Relaxed surfaces of VSe2 (P-3m1)

Miller indices refer to the conventional cell with roughly a = 3.4 Å, c = 6.3 Å. A slab's termination, or an adsorbate's site, needn't be the most stable one. Unless it was free, the lattice is the bulk crystal's, which may come from another functional.

A (0001) slab with H added as an adsorbate (1 H, 16 Se and 8 V atoms, net moment 6 μB), relaxed in RPBE with the first 12 atoms held:
25
Lattice="6.8147 0 0 -3.4073 5.9017 0 0 0 23.7858" pbc="T T F"
Se 1.704 0.984 4.858
Se 5.111 0.984 4.858
Se 0 3.934 4.858
Se 3.407 3.934 4.858
V 0 0 6.428
V 3.407 0 6.428
V -1.704 2.951 6.428
V 1.704 2.951 6.428
Se 0 1.967 7.998
Se 3.407 1.967 7.998
Se -1.704 4.918 7.998
Se 1.704 4.918 7.998
Se 3.407 3.535 13.047
Se 1.677 0.599 13.379
Se 5.138 0.599 13.379
Se 0 3.502 13.38
V 0 5.503 14.796
V 1.97 2.703 14.862
V 4.845 2.703 14.862
V 3.407 5.196 14.864
Se 0 1.567 16.046
Se 3.407 1.556 16.489
Se -1.694 4.523 16.488
Se 1.694 4.523 16.488
H 0 1.57 17.539

A (0001) slab (16 Se and 8 V atoms, net moment 6.1 μB), relaxed in RPBE with the first 12 atoms held:
24
Lattice="6.8147 0 0 -3.4073 5.9017 0 0 0 23.7858" pbc="T T F"
Se 1.704 0.984 4.858
Se 5.111 0.984 4.858
Se 0 3.934 4.858
Se 3.407 3.934 4.858
V 0 0 6.428
V 3.407 0 6.428
V -1.704 2.951 6.428
V 1.704 2.951 6.428
Se 0 1.967 7.998
Se 3.407 1.967 7.998
Se -1.704 4.918 7.998
Se 1.704 4.918 7.998
Se 1.705 0.591 13.236
Se 5.11 0.591 13.236
Se 0 3.54 13.236
Se 3.407 3.544 13.238
V 1.703 2.558 14.807
V 5.112 2.558 14.807
V 0 5.509 14.807
V 3.407 5.51 14.806
Se 0 1.576 16.377
Se 3.407 1.573 16.376
Se -1.705 4.526 16.377
Se 1.705 4.526 16.377
